Relaxed structures from a DFT study of the aqueous equilibrium [Fe(H2O)6]³⁺ + C3H6NO2⁻ ⇌ [Fe(C3H7NO2)(OH)(H2O)4]²⁺ + H2O; ligand, in any protonation state: β-alaninate

They can include metastable forms and fragments. Learned potentials proposed many of the starting structures.

A dissolved species (3 C, 1 Fe, 16 H, 1 N and 7 O atoms, charge +2, sextet), relaxed in B3LYP-D4 in a continuum of water:
28
pbc="F F F"
Fe -0.496 -1.183 0.147
N -0.105 2.563 -1.098
C 1.374 2.338 -1.079
C 1.91 2.136 0.331
C 1.356 0.917 1.045
O 1.135 -0.122 0.301
O 1.124 0.936 2.263
H -0.376 3.343 -0.485
H -0.419 2.807 -2.046
H 1.842 3.221 -1.533
H 1.573 1.469 -1.718
H 3.003 1.998 0.254
H 1.74 3.023 0.958
O -0.632 -1.07 2.256
O 0.567 -3.008 0.517
O -2.215 -2.439 0.227
O -0.111 -1.72 -1.862
O -1.533 0.285 -0.347
H -1.509 -0.831 2.598
H -0.007 -0.339 2.521
H 0.595 -3.274 1.452
H 0.308 -3.804 0.022
H -3.067 -1.983 0.344
H -2.195 -3.147 0.893
H 0.017 -2.657 -2.091
H -0.747 -1.367 -2.505
H -0.659 1.713 -0.805
H -2.475 0.193 -0.559

A dissolved species (3 C, 1 Fe, 14 H, 1 N and 6 O atoms, charge +2, sextet), relaxed in B3LYP-D4 in a continuum of water:
25
pbc="F F F"
Fe -0.684 1.759 -0.489
N 1.278 -2.565 1.268
C 0.418 -2.995 0.124
C -0.884 -2.213 0.072
C -0.719 -0.733 -0.138
O -1.723 -0.02 -0.482
O 0.387 -0.149 0.042
H 0.812 -2.711 2.175
H 2.165 -3.088 1.289
H 0.216 -4.066 0.251
H 1.011 -2.852 -0.789
H -1.463 -2.344 1.004
H -1.514 -2.612 -0.737
O 1.066 2.881 -0.251
O -1.949 2.987 -0.95
O -0.932 1.945 1.588
O -0.002 1.364 -2.436
H -0.225 1.597 2.159
H 0.045 2.12 -3.046
H 1.443 2.925 0.645
H -1.739 3.932 -1.04
H 1.498 -1.56 1.184
H -1.154 2.828 1.929
H 0.843 0.888 -2.521
H 1.806 2.683 -0.851

A dissolved species (3 C, 1 Fe, 16 H, 1 N and 7 O atoms, charge +2, sextet), relaxed in B3LYP-D4 in a continuum of water:
28
pbc="F F F"
Fe -0.031 -1.258 0.262
N -1.237 2.374 -0.731
C 0.154 2.63 -1.218
C 1.17 2.646 -0.085
C 1.31 1.327 0.652
O 1.153 0.259 -0.066
O 1.552 1.292 1.868
H -1.516 3.058 -0.016
H -1.91 2.459 -1.503
H 0.145 3.603 -1.726
H 0.383 1.852 -1.956
H 2.155 2.878 -0.523
H 0.947 3.439 0.645
O 0.621 -1.184 2.272
O 1.59 -2.639 0.002
O -1.153 -2.969 0.851
O -0.306 -1.662 -1.795
O -1.554 -0.184 0.353
H -0.086 -1.243 2.936
H 1.049 -0.291 2.379
H 2.054 -2.87 0.824
H 1.411 -3.481 -0.449
H -0.774 -3.839 0.639
H -2.078 -2.995 0.553
H -1.211 -1.506 -2.115
H -0.038 -2.527 -2.15
H -1.366 1.41 -0.32
H -2.438 -0.578 0.416

A dissolved species (3 C, 1 Fe, 16 H, 1 N and 7 O atoms, charge +2, sextet), relaxed in B3LYP-D4 in a continuum of water:
28
pbc="F F F"
Fe -1.272 -0.393 0.279
N 2.621 -0.143 0.469
C 2.94 0.615 -0.78
C 1.976 1.776 -1.04
C 0.569 1.279 -1.297
O -0.176 1.141 -0.244
O 0.194 0.961 -2.437
H 2.557 0.484 1.283
H 3.369 -0.818 0.672
H 2.929 -0.108 -1.606
H 3.96 1.005 -0.669
H 1.979 2.466 -0.184
H 2.341 2.308 -1.93
O -1.249 0.291 2.295
O 0.207 -1.527 0.375
O -2.558 -1.979 0.827
O -1.767 -0.689 -1.748
O -3.08 0.767 0.25
H -1.214 -0.415 2.963
H -0.505 0.884 2.499
H 0.123 -2.455 0.646
H 1.722 -0.693 0.417
H -3.429 -1.752 1.196
H -2.192 -2.682 1.39
H -1.12 -0.109 -2.242
H -1.624 -1.597 -2.063
H -3.556 0.871 1.09
H -3.744 0.514 -0.412

A dissolved species (3 C, 1 Fe, 16 H, 1 N and 7 O atoms, charge +2, sextet), relaxed in B3LYP-D4 in a continuum of water:
28
pbc="F F F"
Fe 0.091 1.633 -0.87
N 0.489 -2.722 0.254
C -0.707 -2.574 1.14
C -0.498 -1.488 2.181
C -0.306 -0.086 1.629
O -0.158 0.02 0.357
O -0.281 0.883 2.417
H 0.34 -3.44 -0.467
H 1.329 -2.987 0.786
H -1.559 -2.351 0.485
H -0.876 -3.544 1.623
H 0.378 -1.714 2.813
H -1.365 -1.471 2.858
O -0.143 0.201 -2.431
O 0.329 3.01 -2.067
O 2.158 1.178 -0.727
O 0.209 2.844 0.812
O -2.016 1.8 -0.754
H 0.341 2.867 -3.027
H 0.482 0.27 -3.172
H 2.367 0.278 -0.424
H 1.069 3.273 0.955
H -2.488 0.985 -0.513
H 0.054 2.21 1.588
H 2.687 1.326 -1.529
H -0.138 -0.731 -2.157
H 0.68 -1.824 -0.217
H -2.466 2.155 -1.54

A dissolved species (3 C, 1 Fe, 14 H, 1 N and 6 O atoms, charge +2, sextet), relaxed in B3LYP-D4 in a continuum of water:
25
pbc="F F F"
Fe -1.06 -1.428 -0.588
N 0.57 2.566 -0.187
C 1.936 2.012 0.067
C 1.952 1.042 1.238
C 1.159 -0.234 1.046
O 0.229 -0.185 0.137
O 1.38 -1.232 1.745
H -0.087 1.795 -0.385
H 0.211 3.086 0.626
H 2.597 2.863 0.271
H 2.26 1.529 -0.864
H 2.993 0.768 1.462
H 1.558 1.527 2.149
O -0.436 -2.84 0.804
O -0.634 -2.251 -2.146
O -2.938 -1.942 0.064
O -2.086 0.198 -1.459
H 0.568 3.207 -0.99
H -0.112 -3.675 0.427
H 0.332 -2.408 1.291
H 0.281 -2.255 -2.475
H -3.026 -2.342 0.946
H -3.686 -1.331 -0.055
H -2.306 0.947 -0.879
H -1.655 0.581 -2.243

A dissolved species (3 C, 1 Fe, 16 H, 1 N and 7 O atoms, charge +2, sextet), relaxed in B3LYP-D4 in a continuum of water:
28
pbc="F F F"
Fe 1.017 0.057 0.789
N -1.664 1.118 -1.928
C -2.615 0.174 -1.261
C -2.184 -1.278 -1.406
C -0.85 -1.602 -0.76
O -0.585 -0.966 0.338
O -0.07 -2.421 -1.27
H -2.033 2.077 -1.904
H -1.53 0.876 -2.919
H -2.678 0.476 -0.208
H -3.598 0.321 -1.727
H -2.152 -1.585 -2.461
H -2.946 -1.902 -0.909
O 0.842 1.18 -0.688
O -0.039 1.376 2.061
O 1.252 -1.032 2.623
O 2.132 -1.526 -0.056
O 2.904 0.918 1.269
H 1.453 1.92 -0.834
H -0.713 1.146 -1.471
H -0.064 2.3 1.76
H 0.182 1.404 3.007
H 1.568 -0.555 3.409
H 1.814 -1.821 2.546
H 2.842 -1.251 -0.661
H 1.477 -2.05 -0.595
H 3.001 1.868 1.087
H 3.236 0.778 2.172

A dissolved species (3 C, 1 Fe, 14 H, 1 N and 6 O atoms, charge +2, sextet), relaxed in B3LYP-D4 in a continuum of water:
25
pbc="F F F"
Fe 1.301 -1.434 -0.142
N -2.16 2.129 0.772
C -2.01 2.15 -0.716
C -1.869 0.748 -1.287
C -0.656 -0.003 -0.811
O -0.003 0.356 0.21
O -0.273 -1.058 -1.425
H -2.997 1.605 1.065
H -2.241 3.08 1.156
H -2.899 2.642 -1.127
H -1.129 2.766 -0.937
H -2.749 0.128 -1.038
H -1.835 0.805 -2.385
O 0.008 -2.389 1.21
O 2.527 -0.097 -1.201
O 2.478 -0.967 1.522
O 2.022 -2.958 -0.837
H -0.336 -1.859 1.949
H 2.804 -3.382 -0.446
H 2.947 -0.115 1.503
H 3.441 -0.389 -1.358
H 2.053 -1.028 2.395
H -1.337 1.677 1.201
H 2.583 0.815 -0.868
H 0.328 -3.223 1.594

A dissolved species (3 C, 1 Fe, 16 H, 1 N and 7 O atoms, charge +2, sextet), relaxed in B3LYP-D4 in a continuum of water:
28
pbc="F F F"
Fe 1.148 -0.107 0.644
N -1.869 1.467 -1.376
C -2.711 0.364 -0.818
C -2.305 -1.001 -1.357
C -0.895 -1.423 -0.99
O -0.487 -1.061 0.187
O -0.185 -2.063 -1.78
H -2.229 2.382 -1.076
H -1.881 1.466 -2.405
H -2.618 0.412 0.274
H -3.752 0.579 -1.092
H -2.421 -1.054 -2.449
H -2.991 -1.748 -0.921
O 0.774 1.313 -0.51
O 0.187 0.661 2.378
O 1.751 -1.633 2.035
O 2.178 -1.349 -0.723
O 2.974 0.799 1.211
H 1.364 2.079 -0.576
H -0.861 1.42 -1.064
H -0.747 0.888 2.231
H 0.597 1.458 2.755
H 1.811 -1.383 2.971
H 2.574 -2.105 1.826
H 2.744 -0.874 -1.353
H 1.456 -1.78 -1.259
H 3.016 1.77 1.187
H 3.377 0.523 2.051

A dissolved species (3 C, 1 Fe, 16 H, 1 N and 7 O atoms, charge +2, sextet), relaxed in B3LYP-D4 in a continuum of water:
28
pbc="F F F"
Fe -1.311 0.937 -0.776
N 2.554 -0.961 0.14
C 1.958 -1.867 1.168
C 1.186 -1.091 2.226
C -0.024 -0.33 1.713
O -0.007 -0.006 0.469
O -0.948 -0.03 2.496
H 3.24 -0.314 0.551
H 3.031 -1.489 -0.602
H 2.781 -2.429 1.626
H 1.307 -2.569 0.63
H 0.859 -1.786 3.011
H 1.845 -0.353 2.718
O -2.52 1.773 -1.893
O -2.125 -0.99 -1.068
O 0.104 0.45 -2.313
O -0.137 2.649 -0.418
O -2.477 1.318 0.899
H 1.799 -0.397 -0.285
H -2.376 1.76 -2.853
H -1.525 -1.746 -0.947
H -2.597 -1.14 -1.905
H -0.173 -0.271 -2.904
H 0.357 1.187 -2.895
H 0.797 2.5 -0.191
H -0.149 3.344 -1.098
H -2.042 0.81 1.658
H -3.405 1.038 0.843

A dissolved species with 12 outer waters (3 C, 1 Fe, 40 H, 1 N and 19 O atoms, charge +2, sextet), relaxed in B3LYP-D4 in a continuum of water:
64
pbc="F F F"
Fe 0.1 0.83 0.204
N 1.187 -3 0.509
C 0.506 -3.342 1.797
C 0.905 -2.401 2.926
C 0.694 -0.928 2.626
O -0.015 -0.659 1.6
O 1.216 -0.053 3.357
H 1.189 -3.803 -0.13
H 2.175 -2.7 0.662
H -0.574 -3.318 1.607
H 0.793 -4.369 2.055
H 1.957 -2.546 3.212
H 0.307 -2.65 3.818
O -0.037 -0.799 -1.141
O 0.054 2.233 -1.032
O 2.165 0.554 0.031
O 0.474 2.078 1.838
O -1.97 0.869 0.414
H -0.415 2.106 -1.885
H 0.337 -0.613 -2.042
H 2.643 -0.247 0.37
H 1.177 2.773 1.673
H -2.36 0.062 0.84
H 0.813 1.477 2.551
H 2.561 0.778 -0.849
H -0.934 -1.216 -1.261
H 0.723 -2.213 0.018
H -2.427 0.927 -0.47
O -2.465 -1.918 -1.311
H -2.577 -2.823 -1.636
H -2.779 -1.907 -0.372
O -5.807 -0.578 1.06
H -6.429 -1.273 0.794
H -5.795 0.062 0.303
O 3.573 -1.554 0.982
H 3.796 -1.279 1.91
H 4.419 -1.669 0.524
O 1.025 -0.054 -3.503
H 1.304 -0.683 -4.184
H 1.835 0.443 -3.227
O 2.177 3.714 -1.429
H 1.308 3.221 -1.312
H 1.974 4.507 -1.948
O 3.088 1.352 -2.396
H 2.91 2.307 -2.206
H 4.027 1.285 -2.627
O 2.304 3.954 1.313
H 3.185 3.699 1.626
H 2.367 3.948 0.326
O -3.242 -1.371 1.229
H -3.061 -1.869 2.039
H -4.212 -1.145 1.236
O -5.685 1.191 -1.03
H -5.724 2.108 -0.718
H -4.791 1.095 -1.436
O -1.113 1.649 -3.523
H -0.365 1.032 -3.709
H -1.153 2.267 -4.267
O 3.915 -0.689 3.548
H 2.982 -0.387 3.635
H 4.45 0.116 3.61
O -3.162 0.678 -1.99
H -3.016 -0.293 -1.972
H -2.508 1.035 -2.637

A dissolved species with 12 outer waters (3 C, 1 Fe, 38 H, 1 N and 18 O atoms, charge +2, sextet), relaxed in B3LYP-D4 in a continuum of water:
61
pbc="F F F"
Fe -0.901 0.213 0.035
N 0.313 -4.75 0.487
C -0.96 -4.7 -0.288
C -1.951 -3.706 0.307
C -1.506 -2.27 0.218
O -2.35 -1.339 0.033
O -0.28 -1.958 0.342
H 0.15 -5.107 1.467
H 0.997 -5.369 0.036
H -1.388 -5.71 -0.277
H -0.709 -4.438 -1.324
H -2.122 -3.925 1.375
H -2.919 -3.813 -0.201
O 1.048 0.778 0.381
O -1.821 1.797 -0.196
O -1.161 0.235 2.121
O -0.524 -0.19 -1.906
H -0.484 -0.284 2.623
H -0.57 0.557 -2.584
H 1.123 1.548 1.009
H -1.458 2.474 -0.823
H 0.723 -3.806 0.545
H -1.219 1.145 2.488
H 0.268 -0.747 -2.154
H 1.616 1.03 -0.396
O -1.001 -3.478 4.342
H -0.82 -3.45 5.294
H -0.411 -2.796 3.944
O 1.15 3.031 1.853
H 0.206 3.143 2.127
H 1.685 3.115 2.657
O -0.708 3.685 -1.845
H 0.138 3.955 -1.42
H -1.221 4.51 -2.011
O 1.601 -1.51 -2.807
H 2.287 -1.676 -2.142
H 1.932 -0.743 -3.332
O -1.517 2.946 2.245
H -1.8 2.703 1.327
H -2.199 3.527 2.613
O 2.16 0.917 -4.02
H 2.46 1.33 -3.172
H 2.831 1.139 -4.683
O 0.557 -1.65 2.987
H 0.508 -1.941 2.052
H 1.499 -1.522 3.179
O 1.702 4.142 -0.58
H 2.15 5.002 -0.563
H 1.555 3.884 0.363
O 2.689 1.797 -1.513
H 3.609 1.675 -1.234
H 2.454 2.726 -1.258
O -2.251 5.917 -2.352
H -2.365 6.499 -1.584
H -1.887 6.495 -3.042
O -0.503 1.712 -3.704
H -0.518 2.513 -3.125
H 0.433 1.584 -3.97
O -0.273 -5.738 3.013
H -0.521 -4.956 3.571
H 0.475 -6.152 3.471
